Relaxed structures: Fm-3m RbF(100) on P4/nmm BaHfN2(001)

5 cells of RbF(100) on 5 of BaHfN2(001), with [03-1] along [120]; the film is strained by +4.3% and +4.3% in the plane and −1.5% along its normal. The learned potential PET-MAD placed the film on the substrate, for up to three pairs of terminations. DFT then relaxed up to 6 Å on each side of the interface, with the rest of the substrate held and the rest of the film rigid, and the same atoms of each slab alone.

The interface (30 Ba, 35 F, 30 Hf, 60 N and 35 Rb atoms), relaxed in r2SCAN+rVV10:
190
Lattice="4.1228 8.2456 0 -8.2456 4.1228 0 0 0 56" pbc="T T F"
Ba 0.004 2.057 6.936
Ba -4.119 6.18 6.936
Ba 0.004 6.18 6.936
Ba -4.119 10.303 6.936
Ba 0.004 10.303 6.936
N -6.191 4.116 7.285
N -2.068 4.116 7.285
N 2.055 4.116 7.285
N -2.068 8.239 7.285
N 2.055 8.239 7.285
Hf -6.185 4.12 9.248
Hf -2.062 4.12 9.248
Hf 2.061 4.12 9.248
Hf -2.062 8.243 9.248
Hf 2.061 8.243 9.248
N -2.06 2.059 9.971
N -4.123 4.122 9.969
N 0 4.122 9.969
N -6.183 6.182 9.971
N -2.06 6.182 9.971
N 2.063 6.182 9.971
N -4.123 8.244 9.969
N 0 8.244 9.969
N 4.123 8.244 9.969
N -2.06 10.305 9.971
Hf -4.122 2.061 10.681
Hf 0.001 2.061 10.681
Hf -4.122 6.184 10.681
Hf 0.001 6.184 10.681
Hf -4.122 10.306 10.681
N -4.123 2.061 12.659
N 0 2.061 12.659
N -4.123 6.184 12.659
N 0 6.184 12.659
N -4.123 10.307 12.659
Ba -6.184 4.123 12.877
Ba -2.061 4.123 12.877
Ba 2.061 4.123 12.877
Ba -2.061 8.246 12.877
Ba 2.061 8.246 12.877
Ba -4.123 2.061 15.409
Ba 0 2.061 15.409
Ba -4.123 6.184 15.409
Ba 0 6.184 15.409
Ba -4.123 10.307 15.409
N -6.184 4.123 15.626
N -2.061 4.123 15.626
N 2.061 4.123 15.626
N -2.061 8.246 15.626
N 2.061 8.246 15.626
Hf -6.184 4.123 17.606
Hf -2.061 4.123 17.606
Hf 2.061 4.123 17.606
Hf -2.061 8.246 17.606
Hf 2.061 8.246 17.606
N 0 0 18.321
N -2.061 2.061 18.321
N -4.123 4.123 18.321
N 0 4.123 18.321
N -6.184 6.184 18.321
N -2.061 6.184 18.321
N 2.061 6.184 18.321
N -4.123 8.246 18.321
N 0 8.246 18.321
N -2.061 10.307 18.321
Hf -4.123 2.061 19.035
Hf 0 2.061 19.035
Hf -4.123 6.184 19.035
Hf 0 6.184 19.035
Hf -4.123 10.307 19.035
N -4.123 2.061 21.015
N 0 2.061 21.015
N -4.123 6.184 21.015
N 0 6.184 21.015
N -4.123 10.307 21.015
Ba -6.184 4.123 21.233
Ba -2.061 4.123 21.233
Ba 2.061 4.123 21.233
Ba -2.061 8.246 21.233
Ba 2.061 8.246 21.233
Ba -4.123 2.061 23.764
Ba 0 2.061 23.764
Ba -4.123 6.184 23.764
Ba 0 6.184 23.764
Ba -4.123 10.307 23.764
N -6.184 4.123 23.982
N -2.061 4.123 23.982
N 2.061 4.123 23.982
N -2.061 8.246 23.982
N 2.061 8.246 23.982
Hf -6.184 4.123 25.955
Hf -2.064 4.123 25.957
Hf -6.184 8.243 25.957
Hf -2.061 8.248 25.957
Hf 2.064 8.245 25.957
N -2.061 2.061 26.669
N -8.243 4.122 26.677
N -4.125 4.123 26.677
N -0.002 4.121 26.666
N -6.185 6.181 26.677
N -2.063 6.186 26.666
N 2.063 6.182 26.666
N -4.123 8.245 26.669
N 0.002 8.247 26.666
N -2.061 10.309 26.677
Hf -4.119 2.061 27.392
Hf -0.003 2.062 27.392
Hf -4.122 6.187 27.392
Hf 0 6.184 27.373
Hf -4.123 10.303 27.392
N 0 6.184 29.337
N -4.12 2.065 29.362
N -0.003 2.058 29.362
N -4.126 6.187 29.362
N -4.119 10.304 29.362
Ba -6.184 4.122 29.527
Ba -2.025 4.129 29.627
Ba 2.054 4.159 29.627
Ba -2.055 8.209 29.627
Ba 2.025 8.238 29.627
F -6.185 4.121 32.193
Rb -0.058 1.814 32.314
Rb -4.066 2.306 32.315
F -1.843 4.037 32.271
F 2.144 4.341 32.271
Rb -4.37 6.24 32.313
Rb -0.001 6.182 32.308
F -2.145 8.025 32.271
F 1.842 8.327 32.271
Rb -3.878 10.249 32.315
F -0.656 0.759 35.078
F -3.472 3.354 35.078
Rb -0.772 3.496 35.097
Rb -6.187 4.119 35.094
Rb 2.68 5.41 35.096
F -0.003 6.18 35.13
F -5.424 6.833 35.078
Rb -2.686 6.949 35.097
Rb 0.767 8.863 35.096
F -2.829 9.649 35.079
F -0.415 3.294 37.816
Rb -3.301 3.706 37.816
F -6.187 4.118 37.816
F 2.883 5.767 37.816
Rb -0.003 6.18 37.816
F -2.888 6.592 37.816
Rb -5.774 7.004 37.816
Rb 3.296 8.653 37.816
F 0.41 9.066 37.816
Rb -2.476 9.478 37.816
Rb -0.415 3.294 40.568
F -3.301 3.706 40.568
Rb -6.187 4.118 40.568
Rb 2.883 5.767 40.568
F -0.003 6.18 40.568
Rb -2.888 6.592 40.568
F -5.774 7.004 40.568
F 3.296 8.653 40.568
Rb 0.41 9.066 40.568
F -2.476 9.478 40.568
F -0.415 3.294 43.321
Rb -3.301 3.706 43.321
F -6.187 4.118 43.321
F 2.883 5.767 43.321
Rb -0.003 6.18 43.321
F -2.888 6.592 43.321
Rb -5.774 7.004 43.321
Rb 3.296 8.653 43.321
F 0.41 9.066 43.321
Rb -2.476 9.478 43.321
Rb -0.404 3.303 46.075
F -3.308 3.706 46.104
Rb -6.176 4.127 46.075
F -0.01 6.18 46.104
Rb -2.878 6.601 46.075
F -5.782 7.004 46.104
F 3.289 8.653 46.104
Rb 0.421 9.075 46.075
F -2.483 9.478 46.104
Rb -5.351 9.899 46.075
F -0.417 3.291 48.787
Rb -3.301 3.706 48.831
F -6.189 4.116 48.787
F 2.881 5.765 48.787
Rb -0.003 6.18 48.831
F -2.89 6.589 48.787
Rb -5.775 7.005 48.831
Rb 3.295 8.654 48.831
F 0.408 9.063 48.787
Rb -2.476 9.478 48.831

The strained slab of Fm-3m RbF(100) alone (35 F and 35 Rb atoms), relaxed in r2SCAN+rVV10:
70
Lattice="4.1228 8.2456 0 -8.2456 4.1228 0 0 0 30.24" pbc="T T F"
F -0.413 3.286 6.902
Rb -3.298 3.699 6.855
F -6.185 4.111 6.902
Rb 0.001 6.173 6.855
F -2.887 6.585 6.902
Rb -5.771 6.997 6.855
Rb 3.299 8.646 6.855
F 0.412 9.058 6.902
Rb -2.473 9.471 6.855
F -5.36 9.883 6.902
Rb -0.411 3.287 9.618
F -3.3 3.7 9.587
Rb -6.183 4.111 9.618
F -0.001 6.173 9.587
Rb -2.885 6.585 9.618
F -5.773 6.998 9.587
F 3.297 8.647 9.587
Rb 0.414 9.059 9.618
F -2.475 9.471 9.587
Rb -5.358 9.883 9.618
F -0.411 3.286 12.369
Rb -3.296 3.698 12.369
F -6.183 4.11 12.369
Rb 0.002 6.172 12.369
F -2.884 6.584 12.369
Rb -5.77 6.996 12.369
Rb 3.3 8.645 12.369
F 0.414 9.058 12.369
Rb -2.472 9.47 12.369
F -5.358 9.882 12.369
Rb -0.411 3.286 15.122
F -3.296 3.698 15.122
Rb -6.183 4.11 15.122
F 0.002 6.172 15.122
Rb -2.884 6.584 15.122
F -5.77 6.996 15.122
F 3.3 8.645 15.122
Rb 0.414 9.058 15.122
F -2.472 9.47 15.122
Rb -5.358 9.882 15.122
F -0.411 3.286 17.874
Rb -3.296 3.698 17.874
F -6.183 4.11 17.874
Rb 0.002 6.172 17.874
F -2.884 6.584 17.874
Rb -5.77 6.996 17.874
Rb 3.3 8.645 17.874
F 0.414 9.058 17.874
Rb -2.472 9.47 17.874
F -5.358 9.882 17.874
Rb -0.4 3.295 20.629
Rb -6.172 4.119 20.629
Rb -2.873 6.593 20.629
Rb 0.425 9.067 20.629
Rb -5.347 9.891 20.629
F -3.304 3.698 20.658
F -0.005 6.172 20.658
F -5.777 6.996 20.658
F 3.293 8.645 20.658
F -2.479 9.47 20.658
F -0.412 3.283 23.341
F -6.184 4.108 23.341
F -2.886 6.581 23.341
F 0.412 9.055 23.341
F -5.36 9.88 23.341
Rb -3.297 3.698 23.385
Rb 0.001 6.172 23.385
Rb -5.77 6.997 23.385
Rb 3.3 8.646 23.385
Rb -2.472 9.47 23.385
